Relaxed surfaces of PLi7Zn (P3m1)

Miller indices refer to the conventional cell with roughly a = 4.3 Å, c = 8.6 Å. A slab's termination, or an adsorbate's site, needn't be the most stable one. Unless it was free, the lattice is the bulk crystal's, which may come from another functional.

A (0001) slab (14 Li, 2 P and 2 Zn atoms), relaxed in r2SCAN with the first 8 atoms held:
18
Lattice="4.3018 0 0 -2.1509 3.7254 0 0 0 29.8686" pbc="T T F"
Li 0 2.484 12.038
Li 2.151 1.242 12.798
P 0 0 13.618
Li 0 2.484 14.576
Li 2.151 1.242 15.293
Li 0 0 16.257
Zn 0 2.484 17.462
Li 2.151 1.242 18.03
Li 2.151 1.242 7.107
Li 0 0 8.316
Zn 0 2.484 9.161
Li 2.151 1.242 9.828
Li 0 0 11.016
Li 0 0 19.284
Li 0 2.484 20.43
Li 2.151 1.242 21.601
P 0 0 21.772
Li 0 2.484 22.883

A (0001) slab (28 Li, 4 P and 4 Zn atoms), relaxed in r2SCAN with the first 18 atoms held:
36
Lattice="4.3018 0 0 0 7.4509 0 0 0 30.5859" pbc="T T F"
Li 0 2.484 12.038
Li 2.151 6.209 12.038
Li 2.151 1.242 12.798
Li 0 4.967 12.798
P 0 0 13.618
P 2.151 3.725 13.618
Li 0 2.484 14.576
Li 2.151 6.209 14.576
Li 2.151 1.242 15.293
Li 0 4.967 15.293
Li 0 0 16.257
Li 2.151 3.725 16.257
Zn 0 2.484 17.462
Zn 2.151 6.209 17.462
Li 2.151 1.242 18.03
Li 0 4.967 18.03
Li 0 0 19.221
Li 2.151 3.725 19.221
Li 2.151 1.257 7.252
Li 2.151 4.107 7.89
Li 0 7.001 8.053
Zn 0 2.294 8.877
Zn 2.151 6.299 9.421
Li 0 4.776 9.659
Li 2.151 1.374 9.833
Li 2.151 3.782 10.953
Li 0 7.411 10.955
Li 0 2.357 20.305
Li 2.151 6.359 20.287
Li 0 4.951 20.842
Li 2.151 1.304 21.476
P 0 7.37 21.82
P 2.151 3.819 22.068
Li 2.151 6.402 22.735
Li 0 2.238 22.902
Li 0 4.914 23.134

A (01-11) slab (56 Li, 8 P and 8 Zn atoms), relaxed in r2SCAN with the first 28 atoms held:
72
Lattice="8.6035 0 0 -2.1509 9.0639 0 0 0 27.6448" pbc="T T F"
Li 2.151 1.713 11.452
Li 6.453 1.713 11.452
Zn 2.151 6.986 11.799
Zn 6.453 6.986 11.799
P 0 2.97 12.247
P 4.302 2.97 12.247
Li 0 8.014 12.697
Li 4.302 8.014 12.697
Li 2.151 4.354 12.985
Li 6.453 4.354 12.985
Li 0 0.546 13.34
Li 4.302 0.546 13.34
Li 0 5.518 13.822
Li 4.302 5.518 13.822
Li 2.151 2.04 14.028
Li 6.453 2.04 14.028
Li 2.151 6.907 14.558
Li 6.453 6.907 14.558
Li 0 3.244 14.848
Li 4.302 3.244 14.848
Zn 0 8.517 15.195
Zn 4.302 8.517 15.195
P 2.151 4.502 15.643
P 6.453 4.502 15.643
Li 0 0.481 16.094
Li 4.302 0.481 16.094
Li 0 5.885 16.381
Li 4.302 5.885 16.381
Li 2.147 6.134 6.625
Li -0.195 8.089 7.569
Li 4.496 8.111 7.577
Li 2.16 3.425 7.715
Li 6.461 3.621 7.698
Li -0.001 1.211 7.756
Li 4.303 0.635 7.907
Zn 0.12 5.328 8.396
Zn 4.187 5.377 8.453
P 2.146 1.323 8.976
P 6.455 1.374 8.955
Li 6.47 6.415 9.107
Li 2.131 6.678 9.196
Li 4.306 2.774 9.495
Li -0.01 2.842 9.665
Li -0.005 8.044 10.094
Li 4.302 8.045 10.088
Li -0.004 0.425 10.374
Li 6.395 3.961 10.415
Li 2.196 4.051 10.367
Li 4.302 0.504 10.566
Li -0.02 5.371 11.163
Li 4.318 5.384 11.181
Li 6.456 2.024 16.76
Li 2.146 2.238 16.939
Li 2.164 6.92 17.243
Li -0.514 3.803 17.638
Li 4.787 3.808 17.64
Li 6.447 6.676 17.572
Li 0.036 8.436 17.87
Li 4.293 8.437 17.869
Li 2.13 4.672 18.212
Zn 4.342 1.104 18.594
Zn 0.004 1.11 18.705
P 0.054 6.013 18.904
P 4.215 6.06 18.923
Li 6.434 5.191 19.642
Li 2.088 7.213 19.798
Li 6.423 1.89 19.936
Li 2.233 1.541 20.036
Li 0.326 3.871 20.169
Li 3.94 3.955 20.187
Li -0.846 7.884 20.156
Li 4.86 8.047 20.246

A (10-11) slab (56 Li, 8 P and 8 Zn atoms), relaxed in r2SCAN with the first 28 atoms held:
72
Lattice="8.6035 0 0 2.1509 9.0639 0 0 0 27.6448" pbc="T T F"
Zn 4.302 1.371 11.613
Zn 8.604 1.371 11.613
Li 4.302 7.947 11.853
Li 8.604 7.947 11.853
P 2.151 5.909 12.297
P 6.453 5.909 12.297
Li 4.302 3.959 12.779
Li 8.604 3.959 12.779
Li 2.151 1.378 12.978
Li 6.453 1.378 12.978
Li 2.151 8.315 13.381
Li 6.453 8.315 13.381
Li 4.302 6.272 13.822
Li 8.604 6.272 13.822
Li 2.151 4.141 14.224
Li 6.453 4.141 14.224
Li 4.302 1.954 14.6
Li 8.604 1.954 14.6
Zn 4.302 8.904 15.009
Zn 8.604 8.904 15.009
Li 2.151 6.416 15.249
Li 6.453 6.416 15.249
P 4.302 4.378 15.693
P 8.604 4.378 15.693
Li 2.151 2.427 16.175
Li 6.453 2.427 16.175
Li 2.151 8.911 16.374
Li 6.453 8.911 16.374
Li 4.506 2.515 6.544
Li 8.392 2.501 6.556
Li 2.158 0.572 7.505
Li 4.331 5.345 7.661
Li 8.571 5.282 7.713
Zn 2.149 3.322 7.875
Li 6.693 8.281 7.947
Li 10.519 8.301 7.959
Zn 6.444 3.415 8.228
P 4.307 7.486 8.963
P 8.604 7.331 9.138
Li 2.126 5.774 9.237
Li 4.196 2.682 9.32
Li 8.702 2.67 9.318
Li 6.475 5.851 9.378
Li 6.457 0.76 9.627
Li 2.141 0.749 9.997
Li 2.15 7.912 10.486
Li 6.455 7.983 10.49
Li 4.295 5.647 10.776
Li 8.611 5.599 10.855
Li 2.158 3.528 11.134
Li 6.443 3.496 11.091
Li 8.602 6.861 16.7
Li 4.299 6.671 17.007
Li 2.385 4.735 17.315
Li 6.213 4.743 17.317
Li 8.604 2.609 17.635
Li 4.303 2.747 17.645
Li 2.192 0.455 18.042
Li 6.424 0.466 18.08
Li 8.602 5.011 18.237
Zn 2.03 7.4 18.435
Zn 6.563 7.45 18.466
P 2.103 2.811 19.089
P 6.504 2.838 19.083
Li 8.622 0.856 19.637
Li 4.302 1.007 19.76
Li 4.303 3.746 19.941
Li 2.101 5.227 19.973
Li 6.501 5.244 19.973
Li 4.288 7.384 19.979
Li 8.615 7.431 20.173
Li 8.601 3.379 20.372

A (10-13) slab (35 Li, 5 P and 5 Zn atoms), relaxed in r2SCAN with the first 15 atoms held:
45
Lattice="4.3018 0 0 2.1509 13.8991 0 0 0 24.4425" pbc="T T F"
Li 4.302 0.566 10.546
Li 4.302 9.842 10.56
Li 2.151 5.363 10.768
Li 4.302 7.419 11.459
Li 2.151 2.914 11.633
Zn 2.151 12.13 11.566
Li 2.151 9.417 12.073
Li 2.151 0.276 12.242
P 4.302 4.852 12.166
Li 2.151 6.847 12.774
Li 4.302 11.47 12.761
Li 4.302 2.368 12.983
Li 2.151 4.423 13.674
Zn 4.302 9.135 13.781
Li 2.151 13.818 13.848
Li 2.151 10.581 6.597
Li 4.302 13.36 7.183
Zn 4.302 4.718 7.495
Li 4.302 1.621 7.639
Li 2.151 6.386 7.834
Li 2.151 3.421 7.941
P 4.302 10.94 7.879
Li 4.302 8.454 8.306
Li 2.151 12.488 8.557
Li 2.151 10.133 9.184
Zn 2.151 1.21 9.296
Li 4.302 6.131 9.554
Li 4.302 3.354 9.97
P 2.151 7.798 10.012
Li 4.302 12.415 9.957
P 2.151 1.906 14.348
Li 4.302 6.399 14.296
Li 2.151 11.149 14.376
Li 4.302 3.861 14.997
Li 2.151 8.432 15.122
Li 4.302 13.489 15.261
Li 4.302 11.006 15.861
Zn 2.151 5.909 16.026
Li 4.302 1.272 16.054
Li 2.151 3.26 16.518
P 2.151 12.645 16.483
Li 4.302 7.891 16.79
Li 2.151 10.316 17.425
Li 4.302 5.153 17.661
Li 4.302 13.029 17.787
